Relaxed structures from a DFT study of an ordered monolayer of the phosphonic acid C11H23O3P (R-PO(OH)2 → RPO3H* + ½ H2, R = undec-10-enyl) on bare Cu(111)

They can include metastable forms, forms that only their symmetry keeps from distorting, and reference structures, such as a clean host or a free molecule. Many lattices were held, and may come from another functional. Learned potentials proposed many of the starting structures, and made any amorphous part.

A slab (22 C, 28 Cu, 44 H, 6 O and 2 P atoms), relaxed in rev-vdW-DF2 with the first 14 atoms held:
102
Lattice="-6.2938 6.5407 0 -3.7763 -2.1802 0 0 0 42" pbc="T T F"
Cu -3.776 -0.727 1
Cu -1.259 -0.727 1
Cu -5.035 1.453 1
Cu -2.518 1.453 1
Cu -8.811 3.634 1
Cu -6.294 3.634 1
Cu -3.776 3.634 1
Cu -2.518 -1.453 3.055
Cu -6.294 0.727 3.055
Cu -3.776 0.727 3.055
Cu -1.259 0.727 3.055
Cu -7.553 2.907 3.055
Cu -5.035 2.907 3.055
Cu -6.294 5.087 3.055
Cu -6.277 2.179 5.106
Cu -3.779 2.161 5.142
Cu -5.043 4.385 5.131
Cu -5.041 -0.009 5.219
Cu -2.53 0.005 5.163
Cu -7.556 4.349 5.152
Cu -10.046 4.37 5.185
Cu -3.767 3.642 7.083
Cu -7.561 5.802 7.15
Cu -6.27 3.667 7.166
Cu -3.801 -0.76 7.294
Cu -5.067 1.466 7.258
Cu -2.559 1.451 7.289
Cu -8.788 3.63 7.358
O -5.893 2.666 8.924
O -3.789 -0.883 9.332
O -3.064 1.538 9.307
O -8.334 3.358 9.296
H -0.926 0.387 10.039
P -7.055 2.831 9.951
H -3.396 2.796 10.044
P -3.115 0.24 10.143
O -1.652 -0.15 10.562
O -3.505 3.615 10.655
H -6.307 4.84 10.957
H -5.056 0.803 11.334
C -6.551 3.842 11.346
C -4.072 0.419 11.662
H -5.612 3.401 11.72
H -4.252 -0.613 12.017
H -8.565 4.265 12.031
H -3.253 2.281 12.431
C -7.607 3.914 12.453
C -3.512 1.278 12.802
H -7.794 2.901 12.856
H -2.581 0.825 13.188
H -7.006 5.857 13.163
H -5.502 1.752 13.5
C -7.176 4.847 13.583
C -4.539 1.415 13.931
H -6.199 4.515 13.986
H -2.887 -1.321 14.308
H -4.74 0.419 14.374
H -3.939 3.386 14.58
C -8.193 4.93 14.719
C -4.123 2.391 15.031
H -8.337 3.923 15.159
H -1.36 0.378 15.376
H -3.156 2.074 15.467
H -6.136 2.819 15.704
C -1.503 -0.628 15.82
C -5.163 2.526 16.145
H -6.811 5.626 16.234
H -3.514 -0.269 16.533
H -5.33 1.534 16.611
H -4.624 4.528 16.768
C -2.524 -0.536 16.953
C -4.773 3.532 17.228
H -8.947 5.005 17.412
H -2.03 1.475 17.57
H -3.788 3.247 17.647
C -2.149 0.476 18.034
H -6.766 3.974 17.965
C -5.788 3.643 18.367
H -1.157 0.219 18.455
H -4.176 0.757 18.734
H -5.964 2.636 18.794
H -8.959 3.423 19.086
C -3.175 0.565 19.163
C -5.339 4.583 19.486
H -2.787 2.627 19.64
H -3.245 -0.41 19.683
H -4.35 4.254 19.855
C -2.851 1.663 20.187
H -7.246 5.163 20.383
H -1.853 1.495 20.626
C -6.312 4.65 20.675
H -4.91 1.956 20.932
H -6.6 3.618 20.952
C -3.88 1.778 21.27
C -5.698 5.321 21.867
H -0.682 0.466 22.018
H -4.821 4.812 22.291
C -9.887 4.288 22.413
C -3.647 1.667 22.581
H -2.642 1.48 22.971
H -4.454 1.757 23.312
H -9.375 4.737 23.267

A slab (22 C, 28 Cu, 44 H, 6 O and 2 P atoms), relaxed in rev-vdW-DF2 with the first 14 atoms held:
102
Lattice="-6.2938 6.5407 0 -3.7763 -2.1802 0 0 0 42" pbc="T T F"
Cu -3.776 -0.727 1
Cu -1.259 -0.727 1
Cu -5.035 1.453 1
Cu -2.518 1.453 1
Cu -8.811 3.634 1
Cu -6.294 3.634 1
Cu -3.776 3.634 1
Cu -2.518 -1.453 3.055
Cu -6.294 0.727 3.055
Cu -3.776 0.727 3.055
Cu -1.259 0.727 3.055
Cu -7.553 2.907 3.055
Cu -5.035 2.907 3.055
Cu -6.294 5.087 3.055
Cu -6.281 2.155 5.138
Cu -7.552 4.366 5.127
Cu -5.03 4.356 5.135
Cu -3.782 -2.17 5.194
Cu -5.008 0.01 5.174
Cu -2.511 -0.022 5.163
Cu -3.781 2.181 5.159
Cu -2.493 1.449 7.147
Cu -6.293 3.634 7.126
Cu -8.816 3.623 7.185
Cu -3.769 3.592 7.214
Cu -3.767 -0.723 7.312
Cu -5.001 1.442 7.305
Cu -7.538 5.801 7.275
O -7.375 2.674 8.831
O -4.986 1.896 9.277
O -7.557 5.527 9.325
O -3.759 -0.58 9.36
P -6.231 2.536 9.885
H -6.539 4.686 9.969
H -1.294 1.333 10.113
P -2.453 -0.506 10.162
O -5.923 3.992 10.428
O -2.115 0.965 10.627
H -3.296 2.807 10.993
C -6.759 1.624 11.335
H -9.173 4.024 11.289
C -2.739 -1.483 11.654
H -7.65 2.136 11.733
H -4.735 1.113 11.932
H -3.726 -1.154 12.03
C -5.653 1.522 12.392
H -7.02 4.759 12.418
H -5.388 2.532 12.757
C -8.006 5.081 12.792
H -1.593 -0.428 13.171
H -2.53 1.811 13.184
H -8.646 3.146 13.517
C -6.07 0.641 13.567
C -8.446 4.154 13.931
H -3.233 3.21 14.006
H -4.049 0.204 14.21
H -9.413 4.506 14.34
C -5.005 0.544 14.657
H -6.465 3.672 14.651
H -4.8 1.554 15.064
C -7.428 4.03 15.064
H -1.791 0.77 15.386
H -7.221 5.032 15.489
H -4.322 4.27 15.749
C -5.393 -0.396 15.796
H -2.588 2.105 16.22
C -7.884 3.088 16.179
H -3.376 -0.769 16.49
H -8.845 3.448 16.593
C -4.355 -0.473 16.914
H -5.904 2.588 16.9
H -4.203 0.538 17.341
C -6.87 2.938 17.314
H -1.099 -0.275 17.6
H -6.664 3.933 17.754
C -0.965 0.737 18.029
H -3.727 3.159 17.976
H -1.954 1.022 18.436
C -7.325 1.98 18.415
H -4.528 4.492 18.811
H -9.024 4.765 18.759
C -3.724 -1.508 19.167
H -5.341 1.557 19.172
H -3.605 -0.503 19.616
C -6.33 1.856 19.569
H -6.749 5.215 19.788
H -6.18 2.846 20.04
H -3.119 2.041 20.165
C -6.629 6.21 20.263
C -2.995 3.033 20.645
H -1.321 -0.07 20.688
H -3.987 3.314 21.041
H -8.369 3.672 21.063
C -9.394 3.933 21.365
H -4.775 0.426 21.516
C -5.794 0.742 21.777
C -9.65 4.152 22.658
H -0.584 0.06 22.999
C -6.078 1.014 23.054
H -7.082 1.33 23.355
H -8.868 4.072 23.417
H -5.323 0.931 23.838

A slab (22 C, 28 Cu, 44 H, 6 O and 2 P atoms), relaxed in rev-vdW-DF2 with the first 14 atoms held:
102
Lattice="-6.2938 6.5407 0 -3.7763 -2.1802 0 0 0 42" pbc="T T F"
Cu -3.776 -0.727 1
Cu -1.259 -0.727 1
Cu -5.035 1.453 1
Cu -2.518 1.453 1
Cu -8.811 3.634 1
Cu -6.294 3.634 1
Cu -3.776 3.634 1
Cu -2.518 -1.453 3.055
Cu -6.294 0.727 3.055
Cu -3.776 0.727 3.055
Cu -1.259 0.727 3.055
Cu -7.553 2.907 3.055
Cu -5.035 2.907 3.055
Cu -6.294 5.087 3.055
Cu -0.006 0.005 5.119
Cu -5.02 4.341 5.13
Cu -7.543 4.35 5.101
Cu -5.041 -0.011 5.21
Cu -2.538 -0.004 5.181
Cu -6.27 2.168 5.19
Cu -3.769 2.182 5.17
Cu -8.797 3.629 7.104
Cu -7.589 5.78 7.147
Cu -6.262 3.664 7.206
Cu -3.809 -0.796 7.295
Cu -2.537 1.435 7.27
Cu -5.024 1.458 7.27
Cu -3.745 3.699 7.261
O -6.761 4.922 8.954
O -3.925 1.449 9.058
O -3.697 -1.332 9.291
O -7.371 1.769 9.355
H -2.653 -0.61 9.992
H -6.249 2.438 10.03
P -6.725 6.088 9.963
P -4.012 2.627 10.052
O -1.863 -0.222 10.554
O -5.462 2.758 10.634
H -8.441 3.642 11.122
H -5.729 0.181 11.205
C -5.725 5.758 11.424
C -3.008 2.33 11.522
H -5.913 4.708 11.7
H -3.205 1.286 11.815
H -3.389 -0.972 12.288
H -6.933 2.144 12.385
C -3.523 -2.024 12.596
C -3.269 3.275 12.702
H -0.808 0.044 12.881
H -4.312 3.156 13.049
H -5.04 0.863 13.487
H -7.863 4.285 13.502
C -8.927 4.235 13.806
C -6.082 0.825 13.862
H -2.454 1.971 14.234
H -5.317 5.376 14.153
H -2.669 -0.301 14.61
H -6.066 2.843 14.635
C -2.875 -1.333 14.959
C -6.244 1.817 15.014
H -3.947 -1.349 15.24
H -7.295 1.807 15.363
H -4.267 1.52 15.851
H -7.248 4.862 15.894
C -5.317 1.55 16.2
C -8.314 4.911 16.191
H -5.528 0.542 16.611
H -8.566 3.903 16.578
H -1.891 0.398 16.925
H -5.2 3.59 16.911
C -2.185 -0.6 17.307
C -5.454 2.59 17.314
H -3.255 -0.515 17.577
H -6.515 2.654 17.626
H -3.528 2.201 18.229
H -6.602 5.472 18.281
C -4.586 2.302 18.539
C -7.663 5.619 18.559
H -4.873 1.32 18.966
H -8.006 4.651 18.978
H -4.837 -1.071 19.231
H -4.345 4.344 19.22
C -1.466 0.16 19.634
C -4.699 3.374 19.624
H -2.529 0.359 19.867
H -5.763 3.527 19.885
H -2.863 2.821 20.628
H -5.975 6.073 20.686
C -0.727 -0.196 20.933
C -3.915 3.035 20.901
H -4.317 2.107 21.348
H -7.476 5.447 21.39
H -3.989 -0.332 21.602
H -7.251 2.903 21.616
C -4.506 -1.248 21.92
C -7.729 1.959 21.915
C -1.321 0.908 23.117
C -4.531 4.059 23.116
H -1.849 0.017 23.473
H -5.019 3.139 23.452
H -5.08 -0.406 23.782
H -8.316 2.727 23.805

A slab (22 C, 28 Cu, 44 H, 6 O and 2 P atoms), relaxed in rev-vdW-DF2 with the first 14 atoms held:
102
Lattice="-6.2938 6.5407 0 -3.7763 -2.1802 0 0 0 42" pbc="T T F"
Cu -3.776 -0.727 1
Cu -1.259 -0.727 1
Cu -5.035 1.453 1
Cu -2.518 1.453 1
Cu -8.811 3.634 1
Cu -6.294 3.634 1
Cu -3.776 3.634 1
Cu -2.518 -1.453 3.055
Cu -6.294 0.727 3.055
Cu -3.776 0.727 3.055
Cu -1.259 0.727 3.055
Cu -7.553 2.907 3.055
Cu -5.035 2.907 3.055
Cu -6.294 5.087 3.055
Cu -3.785 -2.17 5.121
Cu -5.021 4.347 5.13
Cu -7.546 4.357 5.103
Cu -5.045 -0.006 5.211
Cu -2.541 0.001 5.185
Cu -6.272 2.174 5.187
Cu -3.771 2.187 5.17
Cu -8.801 3.634 7.107
Cu -6.265 3.67 7.205
Cu -7.592 5.785 7.15
Cu -3.812 -0.789 7.299
Cu -2.539 1.443 7.275
Cu -5.026 1.466 7.268
Cu -3.748 3.706 7.255
O -6.766 4.941 8.958
O -3.913 1.473 9.054
O -3.726 -1.309 9.303
O -7.357 1.794 9.348
H -2.673 -0.595 9.999
H -6.232 2.469 10.026
P -3.997 2.654 10.047
P -6.742 6.105 9.97
O -1.881 -0.218 10.564
O -5.447 2.786 10.63
H -8.459 3.655 11.129
H -5.711 0.205 11.195
C -5.742 5.777 11.431
C -2.991 2.361 11.515
H -5.934 4.729 11.714
H -3.192 1.32 11.817
H -3.418 -0.946 12.279
H -6.928 2.184 12.356
C -3.537 -1.996 12.598
C -3.246 3.318 12.687
H -0.817 0.063 12.897
H -4.281 3.19 13.05
H -5.003 0.947 13.445
H -7.864 4.349 13.482
C -6.038 0.896 13.835
C -8.923 4.287 13.801
H -2.387 2.046 14.223
H -5.295 5.43 14.162
H -2.697 -0.238 14.576
H -6.052 2.925 14.58
C -2.871 -1.27 14.944
C -6.2 1.9 14.976
H -3.936 -1.305 15.245
H -7.244 1.873 15.346
H -4.2 1.675 15.779
H -7.218 4.998 15.848
C -5.244 1.671 16.147
C -8.28 5.013 16.162
H -5.413 0.659 16.564
H -8.491 4.001 16.561
H -5.208 3.72 16.842
H -1.914 0.51 16.879
C -2.169 -0.494 17.272
C -5.4 2.71 17.258
H -3.238 -0.442 17.555
H -6.453 2.724 17.6
H -3.43 2.438 18.121
H -6.561 5.639 18.225
C -4.484 2.474 18.458
C -7.622 5.762 18.516
H -4.699 1.475 18.888
H -7.932 4.79 18.95
H -4.359 4.526 19.138
H -4.837 -0.914 19.167
C -4.636 3.535 19.548
C -1.439 0.311 19.581
H -2.503 0.488 19.823
H -5.699 3.616 19.841
H -6.513 0.931 20.496
H -9.699 4.099 20.617
C -3.793 3.247 20.8
C -0.678 -0.019 20.874
H -4.114 2.29 21.251
H -7.398 5.613 21.337
H -3.978 -0.145 21.544
H -7.246 3.133 21.527
C -7.662 2.159 21.822
C -4.482 -1.07 21.859
C -4.446 4.217 23.029
C -1.307 1.077 23.051
H -1.822 0.178 23.404
H -4.874 3.266 23.362
H -5.087 -0.235 23.714
H -8.278 2.879 23.722

A slab (11 C, 16 Cu, 22 H, 3 O and 1 P atoms), relaxed in rev-vdW-DF2 with the first 8 atoms held:
53
Lattice="5.035 0 0 2.5175 4.3604 0 0 0 42" pbc="T T F"
Cu 2.518 1.453 1
Cu 5.035 1.453 1
Cu 3.776 3.634 1
Cu 6.294 3.634 1
Cu 1.259 0.727 3.055
Cu 3.776 0.727 3.055
Cu 2.518 2.907 3.055
Cu 5.035 2.907 3.055
Cu 2.525 0.003 5.098
Cu 5.029 0.014 5.148
Cu 3.789 2.171 5.135
Cu 6.289 2.183 5.159
Cu 3.781 3.637 7.113
Cu 2.531 1.463 7.17
Cu 6.316 3.639 7.204
Cu 5.053 1.452 7.302
O 5.471 4.1 9.003
O 5.084 1.584 9.433
P 4.868 3.019 9.916
H 3.037 4.285 9.862
O 3.29 3.322 10.02
H 2.963 1.017 11.485
H 6.591 3.057 11.532
C 5.502 3.214 11.593
C 2.653 0.226 12.192
H 5.082 2.399 12.21
H 1.556 0.323 12.301
H 4.421 0.393 13.429
C 3.32 0.447 13.549
H 3.189 2.61 13.511
C 2.944 1.777 14.199
H 5.572 3.978 14.234
H 1.845 1.819 14.336
H 4.73 1.964 15.407
C 3.632 2.009 15.544
H 3.508 4.17 15.516
H 3.383 1.177 16.231
C 3.259 3.336 16.201
H 2.16 3.38 16.338
H 5.045 3.526 17.411
C 3.945 3.558 17.548
H 1.305 1.363 17.56
C 1.042 0.514 18.22
H 3.706 2.718 18.228
H 4.977 0.557 18.343
H 2.807 0.664 19.458
C 1.707 0.698 19.593
H 6.634 2.905 19.726
H 3.961 4.207 20.244
C 1.33 1.984 20.262
C 5.723 2.076 21.43
H 5.465 3.041 21.872
H 5.436 1.182 21.992

A slab (11 C, 16 Cu, 22 H, 3 O and 1 P atoms), relaxed in rev-vdW-DF2 with the first 8 atoms held:
53
Lattice="5.035 0 0 2.5175 4.3604 0 0 0 42" pbc="T T F"
Cu 2.518 1.453 1
Cu 5.035 1.453 1
Cu 3.776 3.634 1
Cu 6.294 3.634 1
Cu 1.259 0.727 3.055
Cu 3.776 0.727 3.055
Cu 2.518 2.907 3.055
Cu 5.035 2.907 3.055
Cu 2.521 0.001 5.099
Cu 5.025 0.012 5.149
Cu 3.786 2.169 5.133
Cu 6.284 2.181 5.159
Cu 3.776 3.633 7.115
Cu 2.526 1.46 7.169
Cu 6.311 3.638 7.204
Cu 5.049 1.449 7.303
O 5.468 4.1 9.007
O 5.082 1.582 9.429
P 4.863 3.016 9.914
H 3.029 4.278 9.856
O 3.284 3.316 10.014
H 2.96 1.012 11.482
H 6.584 3.05 11.531
C 5.495 3.209 11.593
C 2.649 0.222 12.191
H 5.074 2.393 12.208
H 1.552 0.323 12.302
H 4.419 0.388 13.426
C 3.319 0.443 13.547
H 3.19 2.606 13.508
C 2.944 1.774 14.196
H 5.57 3.975 14.232
H 1.844 1.817 14.332
H 4.728 1.964 15.406
C 3.629 2.006 15.542
H 3.499 4.166 15.517
H 3.382 1.172 16.227
C 3.251 3.33 16.2
H 2.151 3.37 16.332
H 5.03 3.528 17.417
C 3.93 3.554 17.55
H 1.28 1.357 17.566
C 1.014 0.506 18.221
H 3.693 2.711 18.227
H 4.949 0.543 18.334
H 2.767 0.66 19.474
C 1.666 0.689 19.6
H 6.581 2.894 19.734
H 3.918 4.196 20.247
C 1.279 1.972 20.268
C 5.663 2.06 21.431
H 5.396 3.024 21.871
H 5.376 1.164 21.99

A slab (11 C, 16 Cu, 22 H, 3 O and 1 P atoms), relaxed in rev-vdW-DF2 with the first 8 atoms held:
53
Lattice="-2.5175 4.3604 0 -3.7763 -2.1802 0 0 0 42" pbc="T T F"
Cu -3.776 -0.727 1
Cu -1.259 -0.727 1
Cu -5.035 1.453 1
Cu -2.518 1.453 1
Cu -2.517 -1.454 3.055
Cu -3.776 0.727 3.055
Cu -1.259 0.727 3.055
Cu -2.517 2.907 3.055
Cu -4.998 0.021 5.144
Cu -3.756 2.196 5.112
Cu -3.766 -2.167 5.173
Cu -2.5 -0.009 5.157
Cu -2.477 1.463 7.135
Cu -4.989 1.475 7.196
Cu -3.731 3.639 7.231
Cu -3.779 -0.692 7.285
O -3.953 2.698 9.059
O -3.835 -0.811 9.341
P -2.467 -1.055 10.034
H -1.217 0.784 10.064
O -1.939 0.3 10.634
H -5.563 1.246 10.989
C -5.26 2.213 11.435
H -3.191 1.698 11.803
H -3.621 -1.764 11.982
C -4.072 2.02 12.378
H -4.732 0.044 12.946
H -3.816 2.98 12.861
C -4.386 0.97 13.445
H -2.36 0.286 13.72
H -5.239 1.312 14.064
C -3.2 0.64 14.347
H -2.838 1.56 14.843
H -3.924 -1.318 14.906
C -3.531 -0.41 15.403
H -4.044 3.179 15.653
H -4.357 -0.039 16.041
C -2.346 -0.789 16.287
H -1.941 0.119 16.771
H -5.622 1.633 16.878
C -5.214 2.542 17.359
H -3.229 1.724 17.62
H -3.514 -1.421 17.992
C -4.031 2.162 18.246
H -3.596 3.072 18.698
H -4.865 0.282 18.907
C -4.402 1.179 19.364
H -2.408 0.263 19.645
H -5.174 1.627 20.016
C -3.221 0.767 20.188
C -3.079 0.985 21.498
H -2.182 0.676 22.037
H -3.861 1.487 22.076

A slab (11 C, 20 Cu, 22 H, 3 O and 1 P atoms), relaxed in rev-vdW-DF2 with the first 10 atoms held:
57
Lattice="-5.035 4.3604 0 -3.7763 -2.1802 0 0 0 42" pbc="T T F"
Cu -3.776 -0.727 1
Cu -1.259 -0.727 1
Cu -7.552 1.453 1
Cu -5.035 1.453 1
Cu -2.518 1.453 1
Cu -2.518 -1.453 3.055
Cu -6.294 0.727 3.055
Cu -3.776 0.727 3.055
Cu -1.259 0.727 3.055
Cu -5.035 2.907 3.055
Cu -5.036 -0.023 5.122
Cu -2.518 -0.005 5.129
Cu -5.021 4.329 5.139
Cu -6.3 2.135 5.156
Cu -3.784 2.162 5.189
Cu -3.742 -0.763 7.171
Cu -5.029 1.425 7.218
Cu -2.481 1.395 7.224
Cu -6.307 3.601 7.165
Cu -7.602 1.437 7.326
O -5.302 0.345 8.963
O -3.917 3.32 9.42
P -6.305 0.846 10.034
H -5.065 2.675 10.185
O -5.751 2.137 10.744
H -3.146 0.895 10.767
H -4.41 -1.13 11.175
C -2.685 1.752 11.292
C -5.148 -0.859 11.954
H -3.417 2.097 12.043
H -2.004 -0.71 12.281
H -4.72 -0.014 12.523
H -4.557 3.863 12.812
C -1.59 0.121 12.877
H -2.352 0.373 13.64
H -5.831 1.91 13.647
C -5.349 4.009 13.57
H -3.716 -1.738 14.244
C -5.548 2.713 14.355
H -3.444 2.212 14.488
H -6.411 2.826 15.04
H -4.747 0.159 15.13
C -4.322 2.279 15.159
C -4.515 0.944 15.878
H -4.068 3.059 15.901
H -2.407 0.49 16.05
H -3.752 -1.581 16.536
H -5.401 1.004 16.536
C -3.302 0.511 16.7
C -3.485 -0.869 17.344
H -3.094 1.264 17.484
H -6.355 3.051 17.492
H -4.344 -0.861 18.038
C -7.299 2.983 18.05
C -7.283 2.458 19.279
H -6.358 2.096 19.733
H -8.199 2.372 19.873

A slab (11 C, 20 Cu, 22 H, 3 O and 1 P atoms), relaxed in rev-vdW-DF2 with the first 10 atoms held:
57
Lattice="-5.035 4.3604 0 -3.7763 -2.1802 0 0 0 42" pbc="T T F"
Cu -3.776 -0.727 1
Cu -1.259 -0.727 1
Cu -7.552 1.453 1
Cu -5.035 1.453 1
Cu -2.518 1.453 1
Cu -2.518 -1.453 3.055
Cu -6.294 0.727 3.055
Cu -3.776 0.727 3.055
Cu -1.259 0.727 3.055
Cu -5.035 2.907 3.055
Cu -5.027 -0.035 5.142
Cu -6.294 2.17 5.127
Cu -3.776 2.153 5.112
Cu -2.521 -0.047 5.176
Cu -0.023 -0.012 5.182
Cu -7.537 1.395 7.159
Cu -5.035 1.423 7.175
Cu -2.535 1.44 7.182
Cu -3.807 -0.743 7.306
Cu -6.285 3.577 7.277
O -3.718 -0.412 9.287
O -6.266 3.355 9.286
H -5.005 3.629 9.966
P -2.571 -1.064 10.066
O -7.891 1.775 10.392
H -5.462 -0.485 11.052
H -3.418 1.577 11.341
C -2.356 -0.286 11.677
C -2.438 1.243 11.723
H -1.388 -0.645 12.072
H -3.135 -0.724 12.328
H -5.432 1.583 12.713
H -7.16 1.368 13.011
C -2.239 1.726 13.162
C -6.159 1.052 13.359
H -5.019 -0.778 13.526
H -2.97 1.21 13.817
H -5.435 3.541 14.468
H -2.13 -1.101 14.716
C -5.962 1.467 14.818
C -6.16 2.96 15.073
H -4.948 1.17 15.154
H -6.666 0.896 15.457
H -4.287 -1.105 16.227
H -2.235 0.75 16.444
C -6.018 3.344 16.546
C -1.229 0.467 16.812
H -5.006 3.069 16.906
H -6.726 2.74 17.146
H -4.431 0.801 18.014
C -1.115 0.837 18.299
C -5.108 0.119 18.548
H -3.882 -1.635 18.652
H -1.839 0.245 18.89
C -6.054 0.634 19.339
H -6.161 1.714 19.471
H -2.976 2.174 19.888

A slab (11 C, 20 Cu, 22 H, 3 O and 1 P atoms), relaxed in rev-vdW-DF2 with the first 10 atoms held:
57
Lattice="-5.035 4.3604 0 -3.7763 -2.1802 0 0 0 42" pbc="T T F"
Cu -3.776 -0.727 1
Cu -1.259 -0.727 1
Cu -7.552 1.453 1
Cu -5.035 1.453 1
Cu -2.518 1.453 1
Cu -2.518 -1.453 3.055
Cu -6.294 0.727 3.055
Cu -3.776 0.727 3.055
Cu -1.259 0.727 3.055
Cu -5.035 2.907 3.055
Cu -5.041 -0.009 5.147
Cu -2.521 -0.022 5.116
Cu -5.023 4.331 5.13
Cu -6.295 2.135 5.185
Cu -3.797 2.166 5.177
Cu -3.774 -0.756 7.179
Cu -1.272 -0.729 7.167
Cu -2.51 1.398 7.182
Cu -7.567 1.443 7.275
Cu -5.033 1.389 7.306
O -4.723 1.308 9.288
O -7.735 1.567 9.285
H -6.887 2.541 9.956
P -4.705 2.63 10.059
O -6.162 3.169 10.357
H -5.659 -0.146 11.093
H -2.848 0.58 11.323
C -2.662 1.587 11.736
C -3.949 2.416 11.681
H -7.566 1.251 12.091
H -4.729 1.949 12.312
H -3.866 -1.149 12.778
H -1.124 -0.392 12.965
C -2.172 1.48 13.184
C -0.928 0.616 13.374
H -5.754 0.315 13.586
H -2.99 1.067 13.808
H -7.244 2.205 14.508
H -4.528 2.976 14.676
C -4.292 -1.669 14.845
C -8.105 1.806 15.083
H -4.096 -0.657 15.251
H -1.369 0.111 15.429
H -5.652 1.103 16.27
H -3.01 1.931 16.357
C -7.723 1.685 16.559
C -6.551 0.737 16.803
H -7.492 2.689 16.967
H -4.825 3.501 17.13
H -1.578 0.72 17.961
C -6.228 0.537 18.29
C -5.199 -0.529 18.524
H -5.909 1.491 18.752
H -3.392 2.423 18.8
C -4.154 -0.444 19.351
H -3.45 -1.272 19.471
H -3.957 0.455 19.942
